Relaxed structures from a DFT study of randomly placed Rh atoms on Si sites in RhSi (P213); 6.2 per 100 lattice sites, or 12% of the Si sites

They can include metastable forms, forms that only their symmetry keeps from distorting, and reference structures, such as a clean host or a free molecule. Many lattices were held, and may come from another functional. Learned potentials proposed many of the starting structures, and made any amorphous part.

A periodic cell (108 Rh and 84 Si atoms), relaxed in PBEsol with the lattice free:
192
Lattice="-0.0973 -9.4991 -9.4245 -0.1384 -9.4156 9.3408 -14.1171 -0.1769 0.0307" pbc="T T T"
Rh -4.176 -8.972 -8.754
Si -1.758 -8.893 -7.876
Rh -10.332 -11.225 -7.782
Si -6.454 -8.959 -7.788
Si -11.196 -8.787 -7.779
Rh -0.755 -11.22 -7.666
Rh -3.081 -10.363 -6.493
Rh -8.055 -10.345 -6.426
Rh -12.56 -10.162 -6.382
Si -4.21 -12.6 -6.342
Si -4.201 -8.273 -6.35
Si -8.79 -7.867 -6.268
Si -13.527 -7.909 -6.209
Si -13.454 -12.66 -6.086
Rh -6.478 -7.865 -5.643
Rh -11.059 -12.771 -5.518
Rh -6.519 -12.792 -5.498
Rh -1.687 -8.158 -5.538
Rh -1.88 -12.649 -5.439
Si -10.375 -10.374 -5.423
Rh -5.583 -10.328 -5.427
Rh -11.135 -7.848 -5.392
Rh -1.073 -5.55 -5.283
Si -0.733 -10.356 -5.221
Si -5.809 -5.486 -5.231
Si -3.399 -11.222 -4.09
Si -7.753 -11.13 -4.105
Rh -8.843 -8.918 -4.101
Rh -13.825 -13.84 -4.006
Rh -8.844 -13.697 -4.048
Rh -4.162 -13.62 -4.033
Rh -12.775 -11.402 -3.958
Rh -3.936 -8.927 -3.979
Rh -13.358 -8.731 -3.936
Si -2.753 -6.635 -3.901
Si -12.602 -6.389 -3.926
Rh -13.421 -4.12 -3.882
Rh -7.646 -6.5 -3.767
Si -6.319 -8.757 -3.375
Si -6.517 -13.603 -3.177
Si -11.268 -13.355 -3.179
Si -1.58 -4.056 -3.235
Rh -1.157 -11.426 -3.067
Rh -10.055 -11.228 -3.112
Si -11.082 -8.771 -3.124
Rh -5.034 -6.583 -3.073
Rh -10.251 -6.372 -3.066
Rh -6.379 -4.317 -3.123
Rh -5.538 -11.394 -2.988
Si -11.072 -4.059 -2.978
Rh -10.378 -15.856 -2.944
Si -1.859 -13.713 -2.906
Rh -1.565 -8.862 -2.908
Rh -0.583 -6.401 -2.79
Rh -7.733 -10.184 -1.781
Si -8.65 -7.856 -1.824
Rh -3.451 -15.14 -1.682
Rh -7.941 -15.025 -1.673
Rh -12.548 -14.752 -1.683
Si -8.742 -12.721 -1.725
Rh -12.313 -10.264 -1.657
Si -3.774 -8.053 -1.698
Rh -2.949 -5.379 -1.691
Si -8.641 -3.234 -1.68
Si -4.038 -3.238 -1.703
Si -13.73 -17.264 -1.569
Si -8.911 -17.321 -1.56
Si -4.114 -12.784 -1.569
Si -13.539 -12.5 -1.581
Rh -3.246 -10.47 -1.617
Rh -12.485 -5.478 -1.559
Si -13.503 -8.21 -1.485
Si -13.414 -3.219 -1.544
Rh -7.991 -5.548 -1.378
Si -5.524 -5.481 -0.998
Si -10.083 -10.169 -0.928
Rh -6.349 -7.816 -0.898
Rh -2.059 -17.49 -0.83
Si -5.7 -15.094 -0.801
Rh -0.858 -15.091 -0.817
Rh -11.025 -12.546 -0.802
Si -5.526 -10.347 -0.778
Rh -0.695 -10.185 -0.791
Rh -11.089 -7.858 -0.757
Rh -6.663 -17.419 -0.701
Rh -11.411 -17.273 -0.715
Rh -6.495 -12.652 -0.75
Si -10.272 -5.537 -0.686
Si -0.74 -5.388 -0.654
Rh -6.432 -3.103 -0.708
Rh -1.709 -3.041 -0.66
Si -10.252 -0.832 -0.663
Si -0.807 -0.777 -0.74
Si -10.384 -14.907 -0.644
Rh -1.875 -12.634 -0.573
Rh -11.147 -3.138 -0.649
Rh -1.717 -7.672 -0.535
Rh -8.675 -8.777 0.507
Rh -13.741 -18.327 0.625
Rh -8.754 -13.469 0.64
Si -7.861 -11.15 0.598
Rh -4.113 -8.846 0.562
Rh -4.091 -4.091 0.599
Rh -9.065 -18.253 0.675
Si -8.072 -15.88 0.677
Si -3.332 -15.949 0.691
Si -12.912 -15.843 0.683
Rh -4.15 -13.689 0.733
Rh -13.593 -13.551 0.716
Si -12.637 -11.244 0.708
Si -3.127 -11.122 0.72
Si -3.169 -6.326 0.703
Rh -8.793 -3.999 0.72
Si -7.93 -1.696 0.729
Si -3.229 -1.734 0.675
Si -7.906 -6.478 0.813
Si -12.524 -6.43 0.771
Rh -13.456 -4.113 0.757
Si -12.579 -1.698 0.809
Rh -13.227 -8.798 0.879
Rh -10.253 -10.938 1.301
Rh -5.693 -15.959 1.446
Si -1.49 -8.808 1.512
Si -6.376 -8.668 1.451
Rh -5.455 -6.405 1.481
Si -6.391 -4.071 1.514
Rh -5.528 -1.778 1.5
Rh -10.383 -15.956 1.589
Rh -1.097 -16.016 1.623
Si -6.453 -13.53 1.576
Rh -5.38 -11.277 1.624
Rh -10.251 -6.359 1.572
Rh -0.693 -6.324 1.645
Si -11.094 -4.071 1.618
Si -1.656 -3.959 1.624
Si -1.746 -13.662 1.7
Rh -11.145 -13.368 1.741
Rh -0.747 -11.162 1.695
Si -10.854 -8.721 1.869
Rh -7.645 -10.207 2.729
Rh -8.033 -14.908 2.909
Rh -3.1 -10.121 2.916
Si -3.98 -7.874 2.911
Si -4.027 -12.774 2.982
Si -9.05 -12.447 2.96
Rh -7.764 -5.474 2.97
Rh -3.17 -5.449 2.969
Rh -12.765 -15.076 3.062
Si -13.435 -12.771 3.088
Rh -12.58 -10.354 3.088
Si -13.409 -7.973 3.135
Rh -12.521 -5.511 3.1
Si -8.705 -3.215 3.076
Rh -3.739 -15.381 3.21
Rh -8.858 -7.927 3.202
Si -10.408 -14.91 3.818
Rh -6.229 -7.854 3.752
Rh -1.722 -7.842 3.839
Rh -6.68 -12.504 3.853
Rh -1.797 -12.396 3.884
Rh -9.965 -10.277 3.851
Si -5.542 -10.238 3.901
Si -0.802 -10.176 3.906
Si -10.14 -5.67 3.947
Si -5.492 -5.552 3.862
Si -0.872 -5.502 3.889
Rh -11.282 -12.54 4.19
Rh -11.276 -7.794 4.215
Rh -3.983 -13.479 5.235
Rh -8.983 -13.499 5.27
Si -3.21 -11.091 5.312
Rh -4.002 -8.743 5.262
Si -7.901 -6.587 5.333
Si -3.251 -6.403 5.35
Si -7.997 -10.931 5.367
Rh -13.573 -8.88 5.418
Si -12.66 -11.121 5.488
Si -12.658 -6.434 5.6
Rh -9.029 -8.678 5.696
Rh -6.496 -8.92 6.129
Rh -5.459 -11.305 6.15
Si -1.773 -8.762 6.221
Rh -0.971 -6.494 6.154
Rh -5.57 -6.395 6.198
Rh -0.871 -11.087 6.302
Rh -10.298 -11.202 6.412
Si -11.267 -8.757 6.411
Rh -3.294 -10.239 7.604
Si -4.295 -7.995 7.645
Rh -8.085 -10.261 7.8
Rh -12.674 -10.206 7.792
Si -5.696 -10.229 8.381

A periodic cell (108 Rh and 84 Si atoms), relaxed in PBEsol with the lattice free:
192
Lattice="4.6672 -9.4057 4.6662 14.0973 4.7402 -0.0223 -0.0283 4.7598 14.1412" pbc="T T T"
Rh 5.301 0.749 0.772
Si 10.958 3.236 0.758
Si 7.699 0.543 1.557
Rh 8.744 3.091 1.639
Rh 3.727 -1.586 1.65
Si 2.914 0.79 1.674
Si 12.475 0.758 1.747
Rh 13.373 3.128 1.719
Si 5.371 -3.052 2.926
Rh 10.985 -0.807 2.937
Rh 11.03 4.233 2.95
Si 10.113 -3.198 2.993
Rh 15.956 -0.561 2.976
Si 10.207 1.721 3.107
Rh 1.526 -0.734 3.172
Rh 6.207 -0.661 3.186
Si 14.774 1.58 3.17
Si 5.494 1.686 3.175
Si 8.61 -0.769 3.81
Rh 13.522 -0.729 3.784
Rh 7.831 1.567 3.792
Si 8.586 -5.481 3.897
Si 4.013 -5.388 3.906
Rh 12.418 -3.174 3.854
Rh 7.691 -3.044 3.877
Rh 17.079 -2.989 3.926
Rh 3.01 -2.967 4.05
Si 3.895 -0.732 3.962
Rh 3.161 1.589 3.988
Rh 12.467 1.719 4.002
Si 13.238 4.055 4.03
Si 8.584 3.935 4.224
Si 11.075 -1.645 5.249
Rh 10.036 0.516 5.183
Rh 5.277 -8.71 5.331
Rh 10.067 -4.044 5.287
Rh 5.386 -3.918 5.317
Rh 14.757 -3.883 5.269
Si 15.539 -1.457 5.296
Si 10.92 -6.37 5.408
Si 6.308 -1.532 5.418
Rh 5.337 0.741 5.421
Rh 10.66 3.069 5.368
Si 1.559 -1.616 5.531
Rh 0.74 0.626 5.506
Rh 6.575 3.163 5.533
Si 6.178 -6.339 5.594
Rh 14.761 0.864 5.553
Si 7.78 -3.892 6.139
Rh 3.774 -6.171 6.159
Si 12.507 -3.999 6.18
Rh 8.69 -1.678 6.197
Rh 8.625 -6.355 6.31
Si 3.07 -3.869 6.298
Rh 13.332 -1.65 6.264
Si 3.075 0.794 6.326
Si 7.936 1.214 6.305
Rh 3.921 3.125 6.329
Si 12.393 5.401 6.305
Si 17.222 -3.77 6.357
Rh 4.002 -1.538 6.359
Si 12.325 0.877 6.382
Rh 13.341 3.152 6.45
Rh 8.687 3.526 6.89
Rh 11.025 -5.401 7.601
Si 10.06 -3.132 7.614
Rh 10.962 -0.927 7.593
Rh 6.452 -0.511 7.608
Rh 10.224 1.617 7.562
Rh 6.51 -5.115 7.672
Si 5.495 -2.946 7.686
Rh 15.763 -0.589 7.749
Si 5.473 1.729 7.706
Rh 5.358 -7.501 7.833
Si 14.751 -2.877 7.815
Rh 1.634 -0.744 7.832
Si 0.789 1.585 7.801
Si 14.787 1.645 7.873
Rh 11.09 4.121 7.879
Rh 6.195 4.015 8.022
Rh 12.461 -3.159 8.427
Si 8.755 -0.501 8.436
Si 4.002 -5.483 8.645
Si 8.692 -5.54 8.625
Rh 3.179 -3.017 8.566
Rh 7.72 -2.742 8.618
Si 3.979 -0.649 8.627
Rh 3.078 1.706 8.639
Si 3.856 4.007 8.666
Rh 12.506 6.423 8.715
Rh 16.963 -2.96 8.764
Rh 13.234 -0.637 8.755
Rh 7.686 1.789 8.803
Rh 12.499 1.892 8.811
Si 13.378 4.131 8.883
Si 8.493 4.193 9.086
Rh 9.856 -3.93 9.822
Si 6.245 -6.326 9.919
Rh 5.565 -3.868 9.965
Si 11.168 -1.624 10.029
Rh 14.969 5.581 10.044
Si 6.334 -1.467 10.079
Rh 10.236 0.656 10.071
Rh 5.41 0.775 10.072
Si 15.8 3.102 10.137
Rh 14.736 -3.744 10.163
Si 15.699 -1.376 10.188
Rh 14.864 0.884 10.184
Si 1.602 3.17 10.156
Si 11.06 3.2 10.221
Rh 10.189 5.484 10.182
Si 6.303 3.268 10.338
Si 7.753 -3.875 10.898
Rh 12.116 -3.795 10.941
Rh 17.307 0.598 10.924
Si 12.561 0.717 10.941
Rh 18.151 -1.833 11.008
Rh 8.795 -1.62 10.976
Rh 4.028 -1.53 10.963
Si 7.88 0.695 10.965
Si 3.137 0.817 11
Rh 13.377 8.082 10.96
Rh 8.815 2.91 11.106
Rh 3.921 3.103 11.09
Rh 7.639 5.332 11.12
Rh 13.437 -1.552 11.192
Rh 13.463 2.989 11.176
Rh 12.657 5.518 11.28
Rh 6.292 -5.389 12.331
Si 5.372 -3.098 12.338
Rh 15.736 4.173 12.293
Si 10.203 -3.073 12.387
Rh 6.349 -0.67 12.36
Rh 11.041 -0.684 12.413
Si 14.816 -3.058 12.543
Si 10.15 1.531 12.524
Rh 1.586 4.056 12.51
Si 10.139 6.245 12.519
Si 14.628 6.422 12.457
Rh 15.674 -0.716 12.592
Si 5.394 1.588 12.552
Rh 10.942 3.918 12.576
Si 14.91 1.706 12.657
Rh 6.143 3.852 12.682
Rh 7.682 -3.002 13.245
Si 18.042 -0.672 13.173
Si 8.651 -0.766 13.297
Rh 7.807 1.545 13.326
Rh 17.235 1.612 13.305
Si 8.52 3.996 13.3
Si 13.367 4.121 13.289
Rh 12.449 -2.887 13.415
Si 3.742 -0.803 13.388
Si 13.341 -0.694 13.414
Rh 12.41 1.558 13.409
Rh 2.907 1.701 13.401
Si 13.284 8.765 13.379
Si 3.871 3.979 13.495
Rh 7.69 6.44 13.575
Rh 12.305 6.543 13.679
Rh 5.458 -3.947 14.733
Rh 5.209 0.514 14.691
Rh 9.832 -3.925 14.76
Si 6.297 -1.618 14.796
Rh 10.081 0.579 14.815
Si 10.869 3.063 14.77
Rh 15.624 3.114 14.76
Si 10.993 -1.746 14.945
Si 15.736 -1.636 14.932
Rh 14.681 0.649 14.871
Si 1.468 3.174 14.915
Rh 9.982 5.427 14.858
Rh 14.696 5.609 14.877
Rh 6.226 2.886 15.058
Rh 13.097 3.185 15.489
Si 3.003 0.798 15.636
Si 7.654 0.826 15.616
Si 17.052 0.933 15.64
Si 7.67 -3.892 15.733
Si 12.426 0.724 15.719
Rh 8.741 3.016 15.735
Rh 4.043 -1.693 15.818
Rh 8.58 -1.633 15.774
Rh 13.408 -1.607 15.823
Si 14.751 1.943 17.041
Rh 6.291 -0.608 17.103
Si 10.167 -3.163 17.155
Si 5.384 -3.071 17.211
Rh 10.971 -0.75 17.166
Rh 15.706 -0.575 17.16
Rh 7.621 -2.965 18.142
Si 13.338 -0.706 18.063

A periodic cell (108 Rh and 84 Si atoms), relaxed in PBEsol with the lattice free:
192
Lattice="0.0608 -9.4557 -9.449 0.0457 -9.3884 9.3824 -14.1156 -4.6308 -0.0051" pbc="T T T"
Rh -13.029 -13.554 -8.652
Si -2.746 -10.784 -8.683
Si -10.883 -13.216 -7.8
Rh -0.46 -11.241 -7.769
Rh -1.4 -8.773 -7.81
Rh -5.046 -11.273 -7.674
Si -13.434 -12.436 -6.563
Rh -12.271 -14.89 -6.388
Rh -7.775 -14.86 -6.428
Si -8.571 -12.48 -6.425
Si -3.757 -7.927 -6.365
Si -3.888 -12.757 -6.286
Rh -3.052 -10.211 -6.24
Rh -7.789 -10.254 -6.019
Rh -5.189 -14.864 -5.606
Si -0.695 -10.121 -5.648
Si -10.064 -14.862 -5.515
Rh -1.552 -12.513 -5.495
Rh -11.039 -12.368 -5.47
Si -5.389 -10.213 -5.473
Si -10.195 -10.028 -5.438
Rh -6.376 -7.849 -5.395
Rh -6.312 -12.437 -5.322
Rh -1.635 -7.765 -5.291
Rh -13.334 -13.425 -4.27
Si -3.253 -15.636 -4.155
Rh -13.363 -18.146 -4.137
Si -12.391 -15.741 -4.093
Si -7.649 -15.632 -4.115
Rh -8.741 -13.385 -4.065
Si -3.011 -11 -3.98
Rh -13.424 -8.702 -4.02
Rh -4.034 -8.727 -4.048
Si -3.123 -6.353 -4.038
Rh -3.868 -13.262 -3.919
Si -12.583 -11.064 -3.871
Rh -8.651 -8.691 -3.904
Si -7.771 -11.111 -3.843
Rh -0.587 -11.064 -3.275
Si -10.874 -18.073 -3.2
Rh -9.983 -15.797 -3.176
Si -11.05 -13.251 -3.153
Si -1.469 -13.347 -3.225
Rh -0.821 -6.212 -3.151
Si -1.689 -3.887 -3.181
Rh -5.45 -15.739 -3.066
Si -6.177 -13.399 -3.08
Rh -10.112 -11.008 -3.07
Si -11.016 -8.659 -3.124
Si -6.29 -8.696 -3.129
Rh -10.131 -6.411 -3.069
Rh -5.396 -6.396 -3.142
Rh -0.481 -15.992 -3.007
Rh -5.355 -11.036 -3.042
Si -1.226 -8.714 -2.878
Rh -12.337 -19.386 -1.921
Rh -12.268 -14.824 -1.866
Rh -2.785 -14.78 -1.927
Rh -3.055 -10.086 -1.77
Rh -3.106 -5.364 -1.752
Rh -7.74 -19.474 -1.703
Si -13.348 -17.106 -1.739
Si -8.628 -17.148 -1.73
Rh -7.762 -14.741 -1.73
Rh -7.749 -10.126 -1.655
Rh -12.39 -9.967 -1.682
Si -3.964 -7.797 -1.734
Si -3.928 -12.615 -1.558
Si -8.627 -12.487 -1.644
Rh -13.41 -12.443 -1.639
Si -8.674 -7.823 -1.594
Si -13.384 -7.701 -1.581
Rh -7.879 -5.53 -1.595
Si -4.07 -17.017 -1.517
Rh -1.492 -12.513 -0.898
Si -0.701 -5.459 -0.853
Si -5.48 -5.381 -0.935
Rh -11.115 -17.09 -0.828
Si -0.515 -14.86 -0.816
Si -10.064 -14.842 -0.844
Rh -6.325 -12.343 -0.75
Si -5.392 -10.124 -0.794
Rh -6.338 -7.793 -0.807
Rh -1.702 -3.086 -0.812
Si -10.217 -19.684 -0.746
Rh -6.426 -17.18 -0.717
Rh -1.836 -16.963 -0.721
Rh -10.883 -12.475 -0.723
Si -10.104 -10.149 -0.737
Rh -0.567 -10.018 -0.748
Rh -11.026 -7.759 -0.676
Rh -1.783 -7.583 -0.712
Si -10.132 -5.456 -0.75
Si -5.585 -19.582 -0.578
Rh -5.158 -14.762 -0.564
Rh -6.244 -3.103 -0.515
Rh -8.89 -18.097 0.391
Rh -12.516 -20.4 0.486
Si -12.544 -15.561 0.593
Si -7.288 -15.299 0.621
Si -12.431 -10.996 0.623
Si -2.76 -10.798 0.561
Rh -13.393 -8.708 0.64
Rh -4.016 -8.637 0.567
Rh -3.915 -4.078 0.631
Rh -4.103 -18.164 0.676
Rh -13.34 -17.887 0.726
Si -3.19 -15.567 0.673
Rh -8.646 -13.359 0.7
Rh -8.631 -8.715 0.693
Si -12.431 -6.341 0.706
Si -7.841 -6.309 0.697
Si -3.135 -6.298 0.703
Rh -8.727 -4.004 0.733
Rh -3.637 -13.026 0.799
Si -7.659 -11.051 0.797
Rh -7.465 -20.234 0.871
Rh -13.139 -13.26 0.883
Rh -10.222 -15.695 1.417
Si -1.426 -8.681 1.387
Rh -5.518 -6.309 1.382
Si -11.027 -18.04 1.547
Rh -0.801 -15.534 1.511
Si -1.565 -3.941 1.479
Si -6.65 -18.073 1.623
Si -10.876 -13.305 1.646
Si -1.475 -13.233 1.559
Rh -10.022 -11.023 1.631
Rh -5.266 -10.879 1.604
Si -10.949 -8.687 1.588
Si -6.268 -8.63 1.563
Rh -10.079 -6.385 1.639
Rh -0.592 -6.444 1.626
Rh -10.049 -20.342 1.697
Rh -6.027 -13.475 1.703
Si -6.249 -3.963 1.75
Rh -5.279 -16.021 1.833
Rh -0.559 -10.972 1.828
Rh -8.824 -17.423 2.877
Rh -2.992 -9.797 2.851
Rh -2.787 -5.399 2.892
Rh -7.808 -14.986 3.01
Rh -3.02 -14.803 2.986
Si -8.384 -12.551 3.004
Rh -12.398 -10.092 3.002
Rh -7.693 -10.097 3.03
Rh -12.498 -19.51 3.072
Si -13.336 -17.15 3.086
Rh -12.282 -14.738 3.089
Si -13.298 -12.46 3.128
Si -3.879 -12.329 3.133
Si -13.289 -7.803 3.068
Si -8.616 -7.806 3.088
Si -4.009 -7.578 3.074
Si -10.028 -15.028 3.862
Si -0.714 -14.88 3.883
Si -5.528 -14.734 3.874
Rh -1.562 -12.568 3.884
Si -10.054 -10.163 3.926
Rh -6.324 -7.839 3.946
Si -0.637 -5.525 3.918
Rh -11.163 -17.142 4.022
Rh -10.989 -12.381 4.022
Rh -6.198 -12.22 4.02
Si -5.204 -10.022 3.994
Rh -10.983 -7.79 3.97
Si -0.969 -10.145 4.095
Rh -1.701 -7.666 4.158
Rh -8.734 -13.464 5.251
Rh -3.964 -13.488 5.269
Rh -13.439 -13.411 5.311
Si -12.463 -15.651 5.398
Si -7.747 -15.719 5.392
Si -12.473 -11.016 5.39
Rh -3.084 -10.946 5.355
Rh -8.665 -8.707 5.385
Si -7.758 -11.069 5.473
Rh -4.01 -8.487 5.591
Si -10.945 -13.367 6.24
Rh -10.008 -11.075 6.342
Rh -0.561 -11.125 6.325
Rh -5.531 -10.763 6.338
Si -6.382 -8.538 6.323
Rh -6.305 -13.278 6.405
Si -1.671 -8.822 6.466
Si -4.045 -12.461 7.598
Rh -12.371 -14.773 7.658
Si -8.443 -12.497 7.791
Rh -3.374 -10.135 7.901
Si -13.373 -12.498 8.013
Rh -10.904 -12.544 8.553
Rh -0.827 -9.852 8.636

A periodic cell (96 Rh and 96 Si atoms), relaxed in PBEsol with the lattice free:
192
Lattice="0.0045 -9.3463 -9.3502 0.0008 -9.3479 9.3517 -14.0343 0.0039 0.0027" pbc="T T T"
Rh -13.319 -8.633 -8.638
Rh -8.64 -8.633 -8.637
Rh -3.963 -8.635 -8.638
Si -10.953 -8.605 -7.748
Si -6.275 -8.606 -7.749
Si -1.597 -8.607 -7.75
Rh -12.403 -10.054 -6.298
Rh -7.725 -10.055 -6.3
Rh -3.045 -10.057 -6.301
Si -13.292 -7.744 -6.271
Si -8.614 -7.746 -6.272
Si -3.935 -7.747 -6.273
Rh -10.978 -12.39 -5.385
Rh -6.301 -12.392 -5.385
Rh -1.624 -12.393 -5.387
Si -10.091 -10.081 -5.41
Si -5.413 -10.083 -5.411
Si -0.735 -10.084 -5.412
Rh -10.982 -7.717 -5.385
Rh -6.303 -7.718 -5.385
Rh -1.624 -7.72 -5.387
Si -10.092 -5.408 -5.41
Si -5.414 -5.41 -5.411
Si -0.736 -5.411 -5.412
Rh -13.318 -13.307 -3.962
Rh -8.639 -13.307 -3.961
Rh -3.963 -13.309 -3.962
Rh -13.319 -8.633 -3.962
Rh -8.642 -8.633 -3.961
Rh -3.962 -8.634 -3.962
Rh -13.321 -3.96 -3.963
Rh -8.642 -3.96 -3.962
Rh -3.965 -3.962 -3.963
Si -12.43 -10.941 -3.934
Si -7.752 -10.943 -3.934
Si -3.074 -10.944 -3.935
Si -12.431 -6.268 -3.934
Si -7.753 -6.269 -3.935
Si -3.075 -6.27 -3.936
Si -10.952 -13.279 -3.072
Si -6.274 -13.28 -3.073
Si -1.596 -13.281 -3.074
Si -10.954 -8.605 -3.072
Si -6.276 -8.607 -3.073
Si -1.597 -8.608 -3.074
Si -10.955 -3.932 -3.073
Si -6.277 -3.933 -3.074
Si -1.599 -3.934 -3.075
Rh -10.066 -10.972 -3.047
Rh -5.386 -10.973 -3.047
Rh -0.709 -10.974 -3.049
Rh -10.065 -6.298 -3.047
Rh -5.389 -6.299 -3.049
Rh -0.71 -6.3 -3.05
Rh -12.403 -14.729 -1.623
Rh -7.724 -14.729 -1.624
Rh -3.045 -14.731 -1.625
Si -13.292 -12.418 -1.596
Si -8.613 -12.42 -1.597
Si -3.935 -12.421 -1.597
Rh -12.403 -10.056 -1.624
Rh -7.726 -10.056 -1.624
Rh -3.048 -10.058 -1.625
Si -13.293 -7.745 -1.596
Si -8.614 -7.746 -1.597
Si -3.936 -7.747 -1.598
Rh -12.406 -5.381 -1.623
Rh -7.727 -5.382 -1.625
Rh -3.047 -5.384 -1.626
Si -13.294 -3.071 -1.596
Si -8.616 -3.072 -1.597
Si -3.937 -3.074 -1.598
Rh -10.978 -17.064 -0.709
Rh -6.3 -17.066 -0.709
Rh -1.623 -17.067 -0.711
Si -10.091 -14.756 -0.734
Si -5.412 -14.757 -0.735
Si -0.734 -14.758 -0.736
Rh -10.981 -12.391 -0.709
Rh -6.302 -12.393 -0.709
Rh -1.623 -12.394 -0.711
Si -10.092 -10.082 -0.734
Si -5.414 -10.083 -0.735
Si -0.736 -10.085 -0.736
Rh -10.98 -7.717 -0.71
Rh -6.303 -7.719 -0.71
Rh -1.626 -7.72 -0.712
Si -10.093 -5.408 -0.735
Si -5.415 -5.41 -0.736
Si -0.737 -5.411 -0.737
Rh -10.984 -3.044 -0.71
Rh -6.305 -3.045 -0.71
Rh -1.626 -3.047 -0.712
Si -10.095 -0.735 -0.735
Si -5.416 -0.736 -0.736
Si -0.738 -0.737 -0.737
Si -12.429 -15.615 0.742
Si -7.752 -15.617 0.741
Si -3.073 -15.618 0.74
Rh -13.318 -13.307 0.714
Rh -8.642 -13.307 0.715
Rh -3.961 -13.308 0.714
Si -12.431 -10.942 0.742
Si -7.753 -10.943 0.741
Si -3.075 -10.944 0.74
Rh -13.32 -8.634 0.713
Rh -8.642 -8.634 0.714
Rh -3.965 -8.636 0.713
Si -12.432 -6.268 0.741
Si -7.754 -6.269 0.741
Si -3.076 -6.271 0.74
Rh -13.321 -3.96 0.713
Rh -8.644 -3.96 0.714
Rh -3.964 -3.961 0.713
Si -12.433 -1.595 0.741
Si -7.756 -1.596 0.74
Si -3.077 -1.597 0.739
Rh -10.066 -15.646 1.629
Rh -5.386 -15.647 1.629
Rh -0.709 -15.648 1.626
Si -10.953 -13.279 1.603
Si -6.275 -13.281 1.602
Si -1.597 -13.282 1.602
Rh -10.065 -10.972 1.628
Rh -5.389 -10.973 1.627
Rh -0.71 -10.974 1.626
Si -10.955 -8.606 1.603
Si -6.276 -8.607 1.602
Si -1.598 -8.608 1.601
Rh -10.068 -6.298 1.628
Rh -5.388 -6.3 1.628
Rh -0.711 -6.3 1.626
Si -10.956 -3.932 1.603
Si -6.278 -3.933 1.602
Si -1.6 -3.934 1.601
Rh -10.067 -1.624 1.628
Rh -5.392 -1.626 1.626
Rh -0.713 -1.627 1.625
Rh -3.047 -10.058 3.05
Rh -3.051 -5.385 3.05
Rh -12.403 -14.729 3.052
Rh -7.725 -14.729 3.052
Rh -3.048 -14.732 3.051
Si -13.292 -12.419 3.08
Si -8.614 -12.42 3.079
Si -3.936 -12.421 3.078
Rh -12.405 -10.056 3.053
Rh -7.727 -10.056 3.051
Si -13.294 -7.745 3.079
Si -8.616 -7.746 3.078
Si -3.937 -7.748 3.078
Rh -12.405 -5.382 3.051
Rh -7.728 -5.382 3.051
Si -13.295 -3.071 3.079
Si -8.617 -3.073 3.078
Si -3.939 -3.074 3.077
Si -10.093 -10.082 3.941
Si -5.415 -10.084 3.94
Si -0.736 -10.085 3.939
Si -10.094 -5.409 3.941
Si -5.416 -5.41 3.94
Si -0.738 -5.411 3.939
Rh -10.98 -12.391 3.966
Rh -6.302 -12.393 3.966
Rh -1.626 -12.394 3.964
Rh -10.984 -7.718 3.966
Rh -6.304 -7.719 3.966
Rh -1.625 -7.721 3.964
Si -12.432 -10.942 5.417
Si -7.754 -10.943 5.416
Si -3.076 -10.945 5.415
Rh -13.321 -8.634 5.389
Rh -8.644 -8.634 5.389
Rh -3.963 -8.635 5.389
Si -12.433 -6.269 5.417
Si -7.755 -6.27 5.416
Si -3.077 -6.271 5.415
Rh -10.068 -10.972 6.304
Rh -5.388 -10.974 6.304
Rh -0.711 -10.974 6.302
Si -10.956 -8.606 6.278
Si -6.277 -8.607 6.277
Si -1.599 -8.609 6.276
Rh -10.067 -6.299 6.303
Rh -5.391 -6.3 6.302
Rh -0.712 -6.301 6.301
Rh -12.405 -10.056 7.727
Rh -7.728 -10.056 7.727
Rh -3.05 -10.059 7.725
Si -13.294 -7.745 7.755
Si -8.616 -7.747 7.754
Si -3.938 -7.748 7.753
